Relaxed structures from a DFT study of Zr on W's site beside an adatom of H in free-standing monolayer 2H-WSe2

They can include metastable forms and reference structures, such as a clean host or a free molecule. Learned potentials proposed many of the starting structures, and made any amorphous part.

A slab (HSe72W35Zr, charge -2, net moment 1 μB), relaxed in r2SCAN+rVV10:
109
Lattice="19.7951 0 0 -9.8975 17.143 0 0 0 19" pbc="T T F"
Se 0.004 2.008 7.199
Se -8.155 16.141 7.2
Se 8.155 16.136 7.217
Se 3.299 1.904 7.264
Se 6.602 1.903 7.258
Se 9.899 1.903 7.259
Se 13.197 1.9 7.263
Se 16.499 1.895 7.281
Se -1.659 4.787 7.258
Se 1.658 4.795 7.251
Se 4.95 4.765 7.257
Se 8.249 4.762 7.259
Se 11.549 4.761 7.261
Se 14.848 4.759 7.266
Se -3.3 7.628 7.259
Se -0.001 7.63 7.257
Se 3.299 7.63 7.255
Se 6.598 7.62 7.26
Se 9.898 7.619 7.262
Se 13.198 7.619 7.264
Se -4.941 10.47 7.259
Se -1.648 10.477 7.258
Se 1.647 10.479 7.258
Se 4.941 10.471 7.254
Se 8.245 10.477 7.265
Se 11.547 10.478 7.267
Se -6.581 13.312 7.26
Se -3.291 13.326 7.258
Se 0.002 13.329 7.258
Se 3.295 13.33 7.264
Se 6.581 13.32 7.265
Se 9.892 13.338 7.281
Se -4.916 16.18 7.251
Se -1.64 16.184 7.255
Se 1.642 16.185 7.254
Se 4.93 16.18 7.264
Zr 0.015 0.008 8.891
W -1.654 2.896 8.925
W 1.664 2.905 8.916
W 4.953 2.859 8.919
W 8.25 2.856 8.922
W 11.546 2.856 8.924
W 14.843 2.854 8.93
W -3.302 5.734 8.927
W 0.001 5.733 8.922
W 3.303 5.734 8.921
W 6.599 5.715 8.922
W 9.897 5.713 8.924
W 13.197 5.715 8.926
W -4.945 8.573 8.927
W -1.65 8.579 8.925
W 1.649 8.578 8.923
W 4.944 8.573 8.923
W 8.247 8.569 8.925
W 11.548 8.57 8.927
W -6.582 11.415 8.928
W -3.293 11.424 8.925
W -0.001 11.427 8.924
W 3.295 11.423 8.926
W 6.577 11.412 8.924
W 9.894 11.426 8.932
W -8.218 14.26 8.926
W -4.932 14.277 8.923
W -1.643 14.281 8.923
W 1.643 14.284 8.926
W 4.933 14.276 8.937
W 8.206 14.26 8.948
W -6.548 17.129 8.917
W -3.28 17.135 8.921
W 0 17.137 8.922
W 3.276 17.132 8.923
W 6.556 17.116 8.947
Se 3.298 1.904 10.57
Se 6.6 1.904 10.584
Se 9.897 1.903 10.586
Se 13.19 1.899 10.589
Se 16.501 1.91 10.588
Se 0.01 1.997 10.627
Se -1.653 4.787 10.592
Se 1.659 4.79 10.589
Se 4.949 4.763 10.584
Se 8.247 4.76 10.586
Se 11.547 4.76 10.588
Se 14.847 4.763 10.59
Se -3.298 7.629 10.594
Se 0.001 7.628 10.589
Se 3.299 7.627 10.589
Se 6.597 7.618 10.586
Se 9.897 7.617 10.589
Se 13.198 7.618 10.59
Se -4.939 10.471 10.595
Se -1.647 10.477 10.592
Se 1.646 10.476 10.59
Se 4.938 10.466 10.595
Se 8.24 10.471 10.59
Se 11.55 10.474 10.59
Se -6.578 13.316 10.592
Se -3.29 13.328 10.59
Se -0.001 13.329 10.59
Se 3.283 13.323 10.595
Se 6.568 13.306 10.613
Se 9.905 13.332 10.591
Se -8.162 16.152 10.627
Se -4.919 16.184 10.59
Se -1.642 16.185 10.589
Se 1.637 16.186 10.594
Se 4.911 16.176 10.613
Se 8.131 16.121 10.666
H 7.092 15.521 11.801

A slab (HSe72W35Zr, charge -2, net moment 1 μB), relaxed in r2SCAN+rVV10:
109
Lattice="19.7951 0 0 -9.8975 17.143 0 0 0 19" pbc="T T F"
Se 3.299 1.908 7.727
Se 6.6 1.907 7.715
Se 9.899 1.905 7.701
Se 13.199 1.905 7.707
Se 16.503 1.902 7.715
Se 0.007 2.006 7.677
Se -1.654 4.789 7.708
Se 1.661 4.79 7.713
Se 4.952 4.762 7.715
Se 8.249 4.762 7.71
Se 11.551 4.761 7.708
Se 14.849 4.762 7.708
Se -3.3 7.629 7.704
Se 0 7.63 7.701
Se 3.302 7.629 7.706
Se 6.599 7.62 7.702
Se 9.899 7.62 7.71
Se 13.198 7.62 7.702
Se -4.943 10.472 7.709
Se -1.651 10.48 7.709
Se 1.648 10.478 7.708
Se 4.942 10.471 7.705
Se 8.251 10.476 7.715
Se 11.547 10.475 7.715
Se -6.586 13.317 7.723
Se -3.299 13.335 7.711
Se -0.003 13.335 7.709
Se 3.291 13.33 7.701
Se 6.581 13.312 7.713
Se 9.896 13.334 7.726
Se -8.151 16.136 7.699
Se 8.165 16.137 7.677
Se -4.927 16.19 7.723
Se -1.642 16.19 7.709
Se 1.642 16.188 7.703
Se 4.924 16.183 7.708
Zr 0.001 0.001 9.372
W 3.354 0.018 9.397
W 6.621 0 9.379
W 9.902 0.006 9.37
W -1.668 2.897 9.376
W 1.678 2.901 9.384
W 4.949 2.857 9.382
W 8.258 2.855 9.371
W 11.544 2.852 9.367
W 14.853 2.855 9.37
W -3.303 5.734 9.369
W 0.002 5.742 9.373
W 3.306 5.737 9.374
W 6.601 5.725 9.371
W 9.9 5.714 9.368
W 13.201 5.722 9.367
W -1.646 8.574 9.369
W 1.645 8.573 9.37
W 4.953 8.571 9.37
W 8.241 8.566 9.371
W 11.556 8.566 9.371
W 14.844 8.567 9.37
W -6.586 11.411 9.379
W -3.297 11.435 9.374
W 0 11.43 9.369
W 3.297 11.433 9.369
W 6.583 11.413 9.374
W 9.899 11.431 9.382
W 8.226 14.242 9.384
W 11.559 14.231 9.397
W -4.932 14.278 9.385
W -1.653 14.283 9.374
W 1.651 14.283 9.369
W 4.927 14.273 9.372
W 3.282 17.139 9.369
W 6.555 17.141 9.376
Se 6.611 1.912 11.038
Se 9.903 1.906 11.036
Se 13.196 1.906 11.029
Se 16.494 1.907 11.035
Se -1.659 4.797 11.036
Se 1.661 4.803 11.041
Se 4.956 4.772 11.035
Se 8.252 4.764 11.029
Se 11.551 4.761 11.027
Se 14.847 4.764 11.029
Se -3.299 7.629 11.034
Se 0 7.633 11.039
Se 3.302 7.634 11.036
Se 6.599 7.62 11.038
Se 9.899 7.617 11.029
Se 13.199 7.616 11.036
Se -4.937 10.463 11.038
Se -1.647 10.478 11.032
Se 1.648 10.479 11.031
Se 4.939 10.469 11.036
Se 8.244 10.468 11.035
Se 11.549 10.464 11.039
Se -3.287 13.328 11.046
Se 0.001 13.333 11.032
Se 3.288 13.328 11.039
Se 6.57 13.305 11.04
Se -1.631 16.189 11.038
Se 1.642 16.188 11.034
Se 4.915 16.183 11.036
Se 3.31 1.928 11.056
Se 0.001 2.035 11.083
Se -6.569 13.291 11.053
Se 9.883 13.315 11.056
Se 8.137 16.127 11.083
Se -4.896 16.189 11.053
Se -8.053 16.08 11.157
H -9.453 16.89 11.323

A slab (HSe72W35Zr, net moment 1 μB), relaxed in r2SCAN+rVV10:
109
Lattice="19.7951 0 0 -9.8975 17.143 0 0 0 19" pbc="T T F"
Se 6.602 1.905 7.837
Se 9.891 1.907 7.834
Se 13.174 1.91 7.833
Se 16.442 1.934 7.811
Se 0.018 2.018 7.797
Se -1.665 4.789 7.833
Se 1.66 4.814 7.82
Se 4.95 4.763 7.838
Se 8.244 4.764 7.839
Se 11.537 4.768 7.835
Se 14.83 4.778 7.835
Se -3.303 7.628 7.833
Se -0.002 7.629 7.836
Se 3.303 7.63 7.836
Se 6.598 7.62 7.836
Se 9.894 7.619 7.836
Se 13.191 7.624 7.837
Se -4.938 10.465 7.832
Se -1.645 10.475 7.835
Se 1.649 10.477 7.834
Se 4.942 10.47 7.832
Se 8.245 10.47 7.838
Se 11.549 10.471 7.839
Se -6.572 13.302 7.839
Se -3.283 13.32 7.837
Se 0.004 13.328 7.833
Se 3.293 13.328 7.833
Se 6.581 13.308 7.837
Se 9.901 13.322 7.839
Se -8.137 16.131 7.803
Se 8.155 16.123 7.771
Se -4.89 16.168 7.821
Se -1.634 16.185 7.837
Se 1.642 16.187 7.832
Se 4.92 16.189 7.833
Se 3.293 1.893 7.862
W 9.902 0.002 9.501
W 13.177 0.003 9.499
W 16.453 0.002 9.498
H 18.033 1.017 9.5
W 4.954 2.857 9.503
W 8.247 2.856 9.503
W 11.533 2.863 9.501
W 14.814 2.874 9.499
W 18.118 2.897 9.5
W 1.66 2.95 9.502
W 0 5.727 9.501
W 3.304 5.729 9.503
W 6.595 5.718 9.503
W 9.893 5.717 9.503
W 13.185 5.722 9.502
W 16.483 5.732 9.501
W -4.948 8.57 9.503
W -1.652 8.575 9.502
W 1.65 8.578 9.502
W 4.95 8.574 9.503
W 8.246 8.568 9.503
W 11.543 8.569 9.503
W -6.578 11.405 9.504
W -3.292 11.417 9.503
W 0.003 11.427 9.502
W 3.297 11.425 9.501
W 6.584 11.41 9.502
W 9.896 11.422 9.503
W -8.223 14.241 9.503
W 8.234 14.245 9.501
W -4.924 14.276 9.504
W -1.637 14.277 9.502
W 1.647 14.283 9.5
W 4.936 14.281 9.499
W -6.509 17.091 9.503
W -3.278 17.14 9.503
Zr 9.892 17.098 9.501
Se 3.292 1.893 11.144
Se 6.602 1.905 11.17
Se 9.893 1.906 11.169
Se 13.175 1.909 11.166
Se 16.442 1.933 11.187
Se 0.015 2.017 11.204
Se -1.666 4.788 11.168
Se 1.659 4.814 11.184
Se 4.95 4.763 11.169
Se 8.244 4.764 11.167
Se 11.538 4.766 11.169
Se 14.831 4.776 11.167
Se -3.302 7.627 11.171
Se -0.002 7.629 11.167
Se 3.302 7.631 11.169
Se 6.597 7.62 11.17
Se 9.894 7.619 11.17
Se 13.191 7.622 11.169
Se -4.937 10.465 11.174
Se -1.644 10.474 11.17
Se 1.65 10.478 11.169
Se 4.941 10.471 11.172
Se 8.244 10.47 11.168
Se 11.549 10.471 11.167
Se -6.572 13.302 11.168
Se -3.282 13.32 11.169
Se 0.006 13.328 11.17
Se 3.293 13.33 11.167
Se 6.58 13.31 11.165
Se 9.899 13.323 11.166
Se -8.139 16.131 11.202
Se 8.153 16.124 11.229
Se -4.89 16.168 11.186
Se -1.633 16.185 11.168
Se 1.644 16.187 11.168
Se 4.92 16.19 11.164

A slab (HSe72W35Zr, net moment 1 μB), relaxed in HSE06:
109
Lattice="19.7233 0 0 -9.8616 17.0809 0 0 0 19" pbc="T T F"
Se 6.578 1.898 7.839
Se 9.855 1.9 7.838
Se 13.126 1.903 7.838
Se 16.382 1.926 7.818
Se 0.016 2.013 7.803
Se 4.931 4.747 7.84
Se 8.214 4.747 7.842
Se -1.66 4.774 7.836
Se 1.652 4.801 7.821
Se 11.495 4.75 7.839
Se 14.777 4.76 7.839
Se -3.291 7.601 7.836
Se -0.003 7.604 7.84
Se 3.29 7.605 7.839
Se 6.573 7.593 7.839
Se 9.857 7.592 7.839
Se 13.143 7.596 7.84
Se -4.921 10.428 7.835
Se -1.639 10.438 7.838
Se 1.643 10.44 7.838
Se 4.923 10.434 7.836
Se 8.214 10.433 7.841
Se 11.507 10.433 7.842
Se -6.549 13.255 7.841
Se -3.272 13.272 7.84
Se 0.004 13.281 7.837
Se 3.281 13.282 7.839
Se 6.557 13.262 7.841
Se 9.863 13.274 7.842
Se -8.106 16.071 7.805
Se -4.87 16.108 7.82
Se -1.628 16.127 7.84
Se 1.636 16.129 7.837
Se 4.9 16.131 7.837
Se 8.121 16.065 7.775
Se 3.28 1.886 7.868
W 9.866 0.003 9.502
W 13.129 0.003 9.501
W 16.387 0.002 9.5
H 17.968 1.015 9.501
W 4.937 2.849 9.502
W 8.216 2.846 9.503
W 1.651 2.948 9.501
W 11.491 2.853 9.502
W 14.76 2.864 9.501
W 18.049 2.892 9.5
W -3.3 5.712 9.501
W -0.001 5.708 9.501
W 3.291 5.71 9.502
W 6.57 5.698 9.503
W 9.856 5.697 9.503
W 13.137 5.702 9.502
W -4.931 8.54 9.502
W -1.647 8.545 9.502
W 1.643 8.548 9.502
W 4.931 8.545 9.503
W 8.215 8.537 9.503
W 11.5 8.538 9.503
W -6.555 11.365 9.503
W -3.28 11.377 9.502
W 0.003 11.387 9.502
W 3.285 11.384 9.502
W 6.56 11.371 9.502
W 9.86 11.381 9.502
W -4.906 14.225 9.502
W -1.632 14.226 9.502
W 1.64 14.232 9.502
W 4.918 14.232 9.501
W 8.204 14.192 9.501
W 11.528 14.186 9.502
W -6.479 17.025 9.502
Zr 9.855 17.032 9.5
W -3.267 17.077 9.502
Se 3.279 1.886 11.135
Se 6.577 1.898 11.165
Se 9.856 1.9 11.166
Se 13.127 1.903 11.165
Se 16.384 1.925 11.182
Se 0.014 2.011 11.197
Se 4.931 4.747 11.165
Se 8.214 4.747 11.163
Se -1.66 4.772 11.166
Se 1.652 4.8 11.182
Se 11.496 4.75 11.165
Se 14.777 4.76 11.164
Se -3.291 7.6 11.168
Se -0.003 7.603 11.164
Se 3.29 7.605 11.165
Se 6.573 7.593 11.166
Se 9.857 7.592 11.166
Se 13.143 7.596 11.165
Se -4.921 10.428 11.169
Se -1.639 10.437 11.166
Se 1.643 10.44 11.166
Se 4.923 10.434 11.169
Se 8.214 10.433 11.163
Se 11.507 10.433 11.163
Se -6.55 13.255 11.164
Se -3.272 13.272 11.165
Se 0.005 13.281 11.167
Se 3.282 13.282 11.165
Se 6.557 13.263 11.162
Se 9.863 13.274 11.162
Se -8.107 16.072 11.198
Se -4.871 16.109 11.184
Se -1.628 16.127 11.164
Se 1.637 16.129 11.167
Se 4.901 16.132 11.166
Se 8.122 16.066 11.225

A slab (HSe72W35Zr, charge +1), relaxed in rev-vdW-DF2:
109
Lattice="19.8263 0 0 -9.9132 17.1701 0 0 0 19" pbc="T T F"
Se 3.307 1.91 7.699
Se 6.616 1.908 7.672
Se 9.912 1.907 7.662
Se 13.221 1.91 7.667
Se 16.549 1.893 7.703
Se 0.002 2.003 7.669
Se -1.657 4.815 7.651
Se 1.668 4.795 7.677
Se 4.96 4.767 7.676
Se 8.264 4.771 7.665
Se 11.569 4.768 7.665
Se 14.87 4.766 7.668
Se -3.305 7.639 7.666
Se 0.001 7.64 7.669
Se 3.309 7.642 7.661
Se 6.613 7.629 7.664
Se 9.914 7.628 7.665
Se 13.217 7.633 7.662
Se -4.953 10.489 7.665
Se -1.652 10.499 7.66
Se 1.651 10.493 7.662
Se 4.95 10.483 7.661
Se 8.265 10.491 7.676
Se 11.569 10.487 7.672
Se -6.603 13.341 7.69
Se 3.297 13.348 7.668
Se 6.595 13.329 7.678
Se -3.303 13.354 7.671
Se -0.006 13.351 7.66
Se 9.913 13.351 7.698
Se -8.177 16.168 7.665
Se -4.941 16.218 7.689
Se -1.648 16.215 7.665
Se 1.645 16.212 7.666
Se 4.915 16.198 7.651
Se 8.18 16.167 7.668
W 9.914 0.001 9.347
W 13.209 -0.001 9.349
W 11.563 2.856 9.346
W 6.614 5.725 9.35
W 9.917 5.721 9.347
W 13.221 5.729 9.347
W -4.957 8.584 9.348
W -1.652 8.6 9.348
W 1.657 8.592 9.348
W 4.959 8.583 9.348
W 8.262 8.579 9.35
W 0 11.446 9.346
W 3.301 11.44 9.348
W 1.639 14.3 9.347
W 3.342 0.007 9.387
W 6.634 0.002 9.358
W 1.683 2.907 9.375
W 4.973 2.86 9.365
W 8.268 2.866 9.35
W 14.874 2.858 9.353
W -1.651 2.962 9.364
W -3.308 5.732 9.35
W -0.004 5.737 9.356
W 3.316 5.752 9.355
W 11.565 8.577 9.35
W -3.301 11.443 9.351
W 6.59 11.423 9.354
W 9.922 11.433 9.365
W 13.228 11.424 9.359
W -4.94 14.299 9.366
W -1.647 14.308 9.351
W 4.942 14.305 9.355
W 8.239 14.26 9.375
W 11.575 14.273 9.387
W 6.524 17.119 9.364
Zr -9.89 17.157 9.395
Se 6.631 1.912 11.043
Se 9.916 1.907 11.033
Se 13.214 1.91 11.031
Se 16.535 1.9 11.018
Se 1.67 4.818 11.046
Se 4.967 4.78 11.036
Se 8.268 4.773 11.032
Se 11.569 4.768 11.027
Se 14.866 4.771 11.031
Se -3.305 7.642 11.029
Se 0.001 7.649 11.032
Se 3.309 7.649 11.039
Se 6.613 7.629 11.033
Se 9.913 7.623 11.032
Se 13.219 7.629 11.033
Se -4.944 10.48 11.039
Se -1.648 10.498 11.035
Se 1.65 10.494 11.032
Se 4.943 10.48 11.039
Se 8.256 10.479 11.036
Se 11.573 10.472 11.043
Se -3.288 13.345 11.041
Se -0.002 13.348 11.035
Se 3.289 13.345 11.031
Se 6.576 13.315 11.044
Se -1.635 16.212 11.038
Se 1.643 16.211 11.029
Se 3.324 1.933 11.059
Se -0.004 2.057 11.091
Se -1.664 4.832 11.061
Se -6.579 13.308 11.052
Se 9.901 13.324 11.06
Se 8.13 16.146 11.09
Se -4.9 16.213 11.053
Se 4.896 16.195 11.06
Se -8.059 16.1 11.18
H -9.49 16.933 11.349

A slab (HSe72W35Zr, net moment 1 μB), relaxed in rev-vdW-DF2:
109
Lattice="19.8263 0 0 -9.9132 17.1701 0 0 0 19" pbc="T T F"
Se 3.305 1.908 7.701
Se 6.613 1.908 7.676
Se 9.914 1.907 7.667
Se 13.22 1.908 7.67
Se 16.541 1.897 7.701
Se 0.004 2.002 7.661
Se -1.657 4.808 7.661
Se 1.666 4.794 7.68
Se 4.96 4.768 7.678
Se 8.264 4.77 7.668
Se 11.568 4.768 7.669
Se 14.871 4.767 7.671
Se -3.305 7.639 7.668
Se 0.002 7.64 7.671
Se 3.308 7.641 7.666
Se 6.611 7.63 7.669
Se 9.914 7.629 7.668
Se 13.218 7.631 7.667
Se -4.952 10.49 7.669
Se -1.652 10.498 7.665
Se 1.65 10.494 7.666
Se 4.95 10.485 7.666
Se 8.264 10.491 7.678
Se 11.567 10.489 7.676
Se -6.602 13.339 7.689
Se 3.297 13.349 7.671
Se 6.594 13.331 7.68
Se -3.304 13.354 7.675
Se -0.004 13.352 7.665
Se 9.913 13.354 7.701
Se -8.176 16.167 7.662
Se -4.94 16.218 7.689
Se -1.647 16.214 7.668
Se 1.645 16.212 7.668
Se 4.921 16.202 7.661
Se 8.181 16.166 7.661
W 9.914 0 9.35
W 11.565 2.858 9.349
W 9.916 5.722 9.349
W 13.22 5.726 9.349
W -0.001 11.447 9.349
W 1.642 14.303 9.35
W 3.344 0.004 9.385
W 6.634 0.001 9.36
W -1.653 2.941 9.364
W 1.679 2.906 9.374
W 4.969 2.863 9.366
W 8.267 2.864 9.352
W 14.87 2.861 9.355
W -3.308 5.736 9.352
W -0.003 5.74 9.357
W 3.314 5.749 9.357
W 6.615 5.725 9.352
W -4.956 8.585 9.35
W -1.652 8.597 9.35
W 1.656 8.592 9.351
W 4.957 8.585 9.351
W 8.263 8.579 9.352
W 11.566 8.578 9.352
W -6.597 11.425 9.36
W -3.3 11.443 9.353
W 3.3 11.44 9.351
W 6.592 11.426 9.357
W 9.919 11.436 9.366
W -4.943 14.301 9.367
W -1.647 14.307 9.353
W 4.941 14.303 9.357
W 8.236 14.264 9.374
W 11.582 14.273 9.386
W 6.54 17.132 9.364
Zr -9.897 17.161 9.383
W 3.292 17.167 9.352
Se 6.627 1.912 11.042
Se 9.917 1.908 11.033
Se 13.214 1.909 11.033
Se 16.529 1.904 11.023
Se 1.668 4.814 11.046
Se 4.966 4.78 11.037
Se 8.267 4.772 11.033
Se 11.568 4.768 11.029
Se 14.867 4.772 11.033
Se -3.305 7.642 11.033
Se 0.001 7.648 11.034
Se 3.308 7.647 11.039
Se 6.611 7.63 11.034
Se 9.914 7.625 11.033
Se 13.22 7.628 11.033
Se -4.944 10.48 11.039
Se -1.648 10.496 11.035
Se 1.649 10.495 11.033
Se 4.945 10.482 11.039
Se 8.256 10.48 11.037
Se 11.571 10.475 11.042
Se -3.29 13.346 11.041
Se -0.001 13.35 11.035
Se 3.29 13.346 11.034
Se 6.578 13.319 11.045
Se -1.635 16.212 11.039
Se 1.643 16.211 11.032
Se 3.321 1.929 11.056
Se -0.002 2.05 11.091
Se -1.664 4.822 11.054
Se -6.579 13.309 11.053
Se 9.903 13.33 11.056
Se 8.137 16.147 11.091
Se -4.902 16.213 11.053
Se 4.905 16.2 11.054
Se -8.063 16.102 11.173
H -9.498 16.931 11.339

A slab (HSe72W35Zr, charge -1), relaxed in rev-vdW-DF2:
109
Lattice="19.8263 0 0 -9.9132 17.1701 0 0 0 19" pbc="T T F"
Se 3.301 1.905 7.719
Se 6.61 1.908 7.695
Se 9.914 1.907 7.686
Se 13.219 1.907 7.687
Se 16.531 1.903 7.706
Se 0.006 2 7.664
Se -1.658 4.794 7.689
Se 1.663 4.794 7.695
Se 4.958 4.769 7.694
Se 8.262 4.769 7.687
Se 11.567 4.769 7.685
Se 14.872 4.769 7.687
Se -3.304 7.64 7.682
Se 0 7.641 7.686
Se 3.305 7.64 7.685
Se 6.609 7.631 7.688
Se 9.915 7.631 7.687
Se 13.219 7.631 7.686
Se -4.951 10.49 7.687
Se -1.652 10.497 7.684
Se 1.649 10.495 7.683
Se 4.95 10.488 7.685
Se 8.263 10.492 7.694
Se 11.566 10.493 7.695
Se -6.598 13.339 7.702
Se 3.297 13.35 7.686
Se 6.593 13.333 7.694
Se -3.304 13.355 7.695
Se -0.003 13.353 7.684
Se 9.914 13.36 7.719
Se -8.174 16.167 7.68
Se -4.937 16.216 7.702
Se -1.647 16.213 7.686
Se 1.645 16.212 7.682
Se 4.933 16.209 7.689
Se 8.184 16.166 7.664
Zr 0.002 0 9.386
W -1.661 2.904 9.378
W 1.668 2.906 9.387
W 4.964 2.865 9.382
W 8.266 2.863 9.369
W 11.566 2.862 9.365
W 14.869 2.863 9.37
W -3.309 5.744 9.368
W 0.001 5.744 9.372
W 3.312 5.745 9.373
W 6.613 5.725 9.369
W 9.916 5.722 9.366
W 13.218 5.723 9.365
W -4.953 8.586 9.367
W -1.653 8.593 9.367
W 1.652 8.593 9.367
W 4.954 8.587 9.368
W 8.262 8.581 9.369
W 11.567 8.581 9.369
W -6.595 11.428 9.377
W -3.3 11.443 9.371
W -0.001 11.448 9.366
W 3.298 11.443 9.367
W 6.594 11.43 9.373
W 9.914 11.44 9.381
W -8.236 14.27 9.398
W -4.945 14.302 9.383
W -1.647 14.307 9.37
W 1.645 14.305 9.366
W 4.939 14.298 9.372
W 8.231 14.273 9.386
W -6.561 17.168 9.398
W -3.281 17.168 9.377
W 0.002 17.167 9.367
W 3.285 17.165 9.368
W 6.567 17.157 9.378
Se 9.918 1.908 11.047
Se 13.215 1.908 11.047
Se 16.519 1.91 11.048
Se 8.266 4.771 11.048
Se 11.567 4.769 11.046
Se 14.869 4.773 11.047
Se 6.609 7.632 11.049
Se 9.915 7.627 11.048
Se 13.22 7.628 11.047
Se 1.648 10.496 11.05
Se 3.314 1.925 11.066
Se 6.622 1.912 11.056
Se -0.001 2.043 11.109
Se -1.664 4.807 11.056
Se 1.664 4.811 11.06
Se 4.963 4.78 11.053
Se -3.304 7.641 11.051
Se 0 7.647 11.051
Se 3.305 7.645 11.053
Se -4.944 10.481 11.055
Se -1.648 10.495 11.051
Se 4.945 10.486 11.053
Se 8.256 10.483 11.053
Se 11.569 10.48 11.056
Se -6.578 13.311 11.071
Se -3.291 13.347 11.056
Se 3.291 13.348 11.051
Se 6.579 13.324 11.059
Se 9.903 13.338 11.066
Se 0.001 13.351 11.051
Se -4.903 16.212 11.071
Se -1.635 16.212 11.055
Se 1.644 16.211 11.051
Se 4.919 16.208 11.055
Se 8.144 16.15 11.108
Se -8.071 16.107 11.177
H -9.512 16.946 11.336
